Relaxed crystal structures

U2Mn3Si (P63/mmc), relaxed in r2SCAN:
{"group": "P6_3/mmc", "cell": {"a": 5.227, "c": 7.94}, "sites": [["U", "4f", "1/3", "2/3", 0.0731], ["Mn", "6h", 0.8325, 0.665, 0.25], ["Si", "2a", 0, 0, 0]]}

U4MoSi3 (I4/mcm), relaxed in r2SCAN:
{"group": "I4/mcm", "cell": {"a": 10.828, "c": 5.338}, "sites": [["U", "16k", 0.0945, 0.2313, 0], ["Mo", "4b", 0, 0.5, 0.25], ["Si", "4a", 0, 0, 0.25], ["Si", "8h", 0.1449, 0.6449, 0]]}

U2Fe3Si (P63/mmc), relaxed in r2SCAN:
{"group": "P6_3/mmc", "cell": {"a": 5.114, "c": 7.929}, "sites": [["U", "4f", "1/3", "2/3", 0.0724], ["Fe", "6h", 0.8319, 0.6638, 0.25], ["Si", "2a", 0, 0, 0]]}

U4FeSi3 (I4/mcm), relaxed in r2SCAN:
{"group": "I4/mcm", "cell": {"a": 10.741, "c": 5.198}, "sites": [["U", "16k", 0.0984, 0.2283, 0], ["Fe", "4b", 0, 0.5, 0.25], ["Si", "4a", 0, 0, 0.25], ["Si", "8h", 0.1381, 0.6381, 0]]}

UFeSi (Pnma), relaxed in r2SCAN:
{"group": "Pnma", "cell": {"a": 7.129, "b": 4.233, "c": 6.579}, "sites": [["U", "4c", -0.0214, 0.25, 0.6781], ["Fe", "4c", 0.1439, 0.25, 0.0559], ["Si", "4c", 0.805, 0.25, 0.1139]]}

U2FeSi (I4/mcm), relaxed in r2SCAN:
{"group": "I4/mcm", "cell": {"a": 10.708, "c": 5.157}, "sites": [["U", "16k", 0.0969, 0.2219, 0], ["Fe", "4b", 0, 0.5, 0.25], ["Fe", "4a", 0, 0, 0.25], ["Si", "8h", 0.1362, 0.6362, 0]]}

U4BeSi3 (I4/mcm), relaxed in r2SCAN:
{"group": "I4/mcm", "cell": {"a": 10.741, "c": 5.245}, "sites": [["U", "16k", 0.0986, 0.2284, 0], ["Be", "4b", 0, 0.5, 0.25], ["Si", "4a", 0, 0, 0.25], ["Si", "8h", 0.1378, 0.6378, 0]]}

U3SiB4 (Pmmm), relaxed in r2SCAN:
{"group": "Pmmm", "cell": {"a": 3.147, "b": 4.134, "c": 7.938}, "sites": [["U", "1c", 0, 0, 0.5], ["U", "2s", 0.5, 0, 0.1719], ["Si", "1e", 0, 0.5, 0], ["B", "2r", 0, 0.5, 0.2803], ["B", "2t", 0.5, 0.5, 0.3874]]}

U3Si2B4 (Cmmm), relaxed in r2SCAN:
{"group": "Cmmm", "cell": {"a": 4.199, "b": 17.73, "c": 3.16}, "sites": [["U", "2a", 0, 0, 0], ["U", "4j", 0, 0.1442, 0.5], ["B", "4j", 0, 0.4498, 0.5], ["B", "4i", 0, 0.402, 0], ["Si", "4i", 0, 0.2834, 0]]}

U5Si2B4 (Immm), relaxed in r2SCAN:
{"group": "Immm", "cell": {"a": 3.14, "b": 4.15, "c": 24.658}, "sites": [["U", "2a", 0, 0, 0], ["U", "4j", 0.5, 0, 0.1055], ["U", "4j", 0.5, 0, 0.2128], ["Si", "4j", 0.5, 0, 0.3394], ["B", "4j", 0.5, 0, 0.4284], ["B", "4i", 0, 0, 0.4635]]}

U4NiSi3 (I4/mcm), relaxed in r2SCAN:
{"group": "I4/mcm", "cell": {"a": 10.698, "c": 5.149}, "sites": [["U", "16k", 0.1054, 0.2247, 0], ["Ni", "4b", 0, 0.5, 0.25], ["Si", "4a", 0, 0, 0.25], ["Si", "8h", 0.1304, 0.6304, 0]]}

U4CrSi3 (I4/mcm), relaxed in r2SCAN:
{"group": "I4/mcm", "cell": {"a": 10.843, "c": 5.356}, "sites": [["U", "16k", 0.0976, 0.2288, 0], ["Cr", "4b", 0, 0.5, 0.25], ["Si", "4a", 0, 0, 0.25], ["Si", "8h", 0.1446, 0.6446, 0]]}

U4CrSi3 (I4/mcm), no spin, relaxed in r2SCAN:
{"group": "I4/mcm", "cell": {"a": 10.576, "c": 5.159}, "sites": [["U", "16k", 0.1015, 0.2321, 0], ["Cr", "4b", 0, 0.5, 0.25], ["Si", "4a", 0, 0, 0.25], ["Si", "8h", 0.1385, 0.6385, 0]]}

U2OsSi (I4/mmm), relaxed in r2SCAN:
{"group": "I4/mmm", "cell": {"a": 4.041, "c": 8.574}, "sites": [["U", "4d", 0, 0.5, 0.25], ["Os", "2a", 0, 0, 0], ["Si", "2b", 0, 0, 0.5]]}

U2OsSi (I4/mmm), no spin, relaxed in r2SCAN:
{"group": "I4/mmm", "cell": {"a": 3.946, "c": 8.802}, "sites": [["U", "4d", 0, 0.5, 0.25], ["Os", "2a", 0, 0, 0], ["Si", "2b", 0, 0, 0.5]]}

U4FeSi3 (Pm), relaxed in r2SCAN:
{"group": "Pm", "cell": {"a": 7.684, "b": 3.885, "c": 5.668, "beta": 89.58}, "sites": [["U", "1a", 0.18, 0, 0.125], ["U", "1a", 0.6745, 0, 0.4098], ["U", "1b", 0.846, 0.5, 0.8739], ["U", "1b", 0.2959, 0.5, 0.6279], ["Fe", "1a", 0.0355, 0, 0.6344], ["Si", "1a", 0.539, 0, 0.8929], ["Si", "1b", 0.9602, 0.5, 0.3797], ["Si", "1b", 0.47, 0.5, 0.131]]}

U4FeSi3 (I4/mcm), relaxed in r2SCAN:
{"group": "I4/mcm", "cell": {"a": 6.989, "c": 12.194}, "sites": [["U", "16l", 0.1754, 0.6754, 0.1668], ["Fe", "4c", 0, 0, 0], ["Si", "4a", 0, 0, 0.25], ["Si", "8h", 0.3758, 0.8758, 0]]}
